Relaxed structures: Zn0.0625Cd0.9375Se/Hg0.25Cd0.25Mg0.5Se on Zn0.125Cd0.875Se(001)

Each layer is strained to the substrate's lattice, and an alloy is one quasirandom cell.

Bulk Hg0.25Cd0.25Mg0.5Se, strained in its (001) plane (4 Cd, 4 Hg, 8 Mg and 16 Se atoms), relaxed in r2SCAN+rVV10:
32
Lattice="8.5659 0 0 0 8.5659 0 0 0 11.9907" pbc="T T T"
Hg 0.026 0.036 0.703
Mg 4.281 0.003 0.688
Mg 0 4.283 0.744
Mg 4.281 4.28 0.72
Se 6.416 4.276 2.143
Se 2.223 0.067 2.231
Se 2.145 4.199 2.163
Se 6.363 8.562 2.187
Cd 6.392 2.146 3.731
Mg 2.166 2.16 3.723
Hg 2.154 6.396 3.688
Cd 6.406 6.406 3.714
Se 0.045 2.124 5.171
Se 8.559 6.411 5.245
Se 4.223 2.203 5.252
Se 4.293 6.385 5.304
Hg 0.007 0.007 6.801
Cd 4.252 0.024 6.76
Hg 0.025 4.238 6.799
Mg 4.281 4.28 6.76
Se 6.391 0.058 8.327
Se 6.356 4.229 8.264
Se 2.231 4.275 8.312
Se 2.158 0.006 8.385
Mg 2.166 2.166 9.783
Mg 6.398 2.167 9.79
Mg 2.157 6.4 9.754
Cd 6.406 6.408 9.773
Se 8.565 2.241 11.169
Se 0.053 6.359 11.227
Se 4.282 2.148 11.253
Se 4.22 6.415 11.289

A superlattice of the two layers (28 Cd, 6 Hg, 12 Mg, 48 Se and 2 Zn atoms), relaxed in r2SCAN:
96
Lattice="8.5659 0 0 0 8.5659 0 0 0 36.3743" pbc="T T T"
Zn 0.012 0.018 0.733
Cd 4.282 0.012 0.735
Cd 0.006 4.27 0.71
Cd 4.281 4.266 0.742
Se 2.033 0.002 2.167
Se 6.542 0.008 2.152
Se 2.137 4.281 2.272
Se 6.433 4.274 2.261
Cd 2.125 2.111 3.778
Cd 6.445 2.109 3.775
Cd 2.124 6.454 3.772
Cd 6.444 6.455 3.755
Se 0.001 2.14 5.348
Se 4.286 2.133 5.315
Se 4.288 6.429 5.306
Se 8.562 6.424 5.339
Cd 4.284 4.284 6.884
Cd 8.565 4.285 6.893
Cd -0.001 8.562 6.887
Cd 4.284 8.561 6.875
Se 2.142 8.564 8.427
Se 6.424 8.565 8.428
Se 2.135 4.282 8.457
Se 6.431 4.282 8.459
Cd 2.11 2.123 10.001
Cd 6.454 2.123 10.001
Cd 2.109 6.44 9.999
Cd 6.455 6.441 10
Se 4.283 2.135 11.505
Se 4.282 6.431 11.5
Se 8.564 2.026 11.612
Se 8.565 6.536 11.61
Cd 4.285 4.285 13.028
Cd 8.563 4.282 13.034
Zn 8.563 8.562 13.035
Cd 4.283 8.563 13.058
Se 2.022 8.564 14.47
Se 6.541 8.558 14.476
Se 2.146 4.286 14.567
Se 6.419 4.29 14.575
Cd 2.131 2.111 16.07
Cd 6.431 2.11 16.07
Cd 2.127 6.455 16.077
Cd 6.438 6.455 16.095
Se 4.281 2.115 17.628
Se 8.564 2.219 17.628
Se 4.275 6.437 17.642
Se 0.008 6.375 17.657
Mg 4.277 4.273 19.048
Hg 0.016 0.027 19.146
Mg 0.006 4.287 19.144
Mg 4.277 8.562 19.075
Se 2.166 4.195 20.532
Se 6.4 4.281 20.507
Se 6.338 0.001 20.597
Se 2.236 0.06 20.63
Mg 2.162 2.158 22.106
Cd 6.386 2.167 22.117
Hg 2.173 6.382 22.082
Cd 6.403 6.398 22.102
Se 0.046 2.136 23.555
Se 4.214 2.204 23.64
Se -0.001 6.413 23.628
Se 4.301 6.375 23.708
Hg 0.017 0.013 25.186
Cd 4.263 0.026 25.152
Hg 0.023 4.247 25.197
Mg 4.268 4.268 25.152
Se 6.4 0.051 26.725
Se 6.344 4.221 26.652
Se 2.232 4.284 26.708
Se 2.167 0.009 26.78
Mg 2.171 2.17 28.165
Mg 6.399 2.162 28.178
Mg 2.159 6.406 28.152
Cd 6.386 6.395 28.175
Se 0.004 2.259 29.536
Se 4.281 2.162 29.648
Se 0.052 6.345 29.606
Se 4.208 6.399 29.709
Hg 0.03 0.042 31.034
Mg 4.27 0.013 31.064
Mg 0.011 4.279 31.123
Mg 4.266 4.265 31.153
Se 6.375 0.006 32.521
Se 6.443 4.278 32.539
Se 2.205 0.082 32.583
Se 2.117 4.194 32.59
Mg 2.109 2.127 34.124
Cd 6.451 2.128 34.1
Hg 2.107 6.43 34.069
Cd 6.462 6.44 34.076
Se 4.234 2.144 35.548
Se 4.302 6.416 35.596
Se 0.041 2.026 35.65
Se 8.555 6.542 35.698
